Relaxed surfaces of MgCoSi2 (Cmcm)

Miller indices refer to the conventional cell with roughly a = 3.8 Å, b = 16.3 Å, c = 3.8 Å. A slab's termination, or an adsorbate's site, needn't be the most stable one. Unless it was free, the lattice is the bulk crystal's, which may come from another functional.

A (010) slab (8 Co, 8 Mg and 16 Si atoms), relaxed in r2SCAN with the first 14 atoms held:
32
Lattice="3.6114 0 0 0 7.3535 0 0 0 30.6266" pbc="T T F"
Mg 0.903 1.838 12.042
Mg 0.903 5.515 12.042
Si 2.709 0 13.268
Si 2.709 3.677 13.268
Si 0.903 0 14.7
Si 0.903 3.677 14.7
Mg 2.709 1.838 15.927
Mg 2.709 5.515 15.927
Co 0.903 0 16.963
Co 0.903 3.677 16.963
Si 2.709 0 18.369
Si 0.903 1.838 18.366
Si 2.709 3.677 18.369
Si 0.903 5.515 18.366
Mg 2.709 0 7.216
Mg 2.709 3.676 7.216
Co 0.903 1.837 8.259
Co 0.903 5.517 8.258
Si 0.903 0 9.608
Si 2.709 1.838 9.615
Si 0.903 3.677 9.602
Si 2.709 5.515 9.614
Co 2.709 0 11.009
Co 2.709 3.677 11.01
Co 2.709 1.801 19.767
Co 2.709 5.552 19.767
Mg 0.903 3.677 20.675
Mg 0.903 7.353 20.748
Si 2.709 2.069 22.099
Si 2.709 5.284 22.099
Si 0.903 1.153 23.241
Si 0.903 6.197 23.245
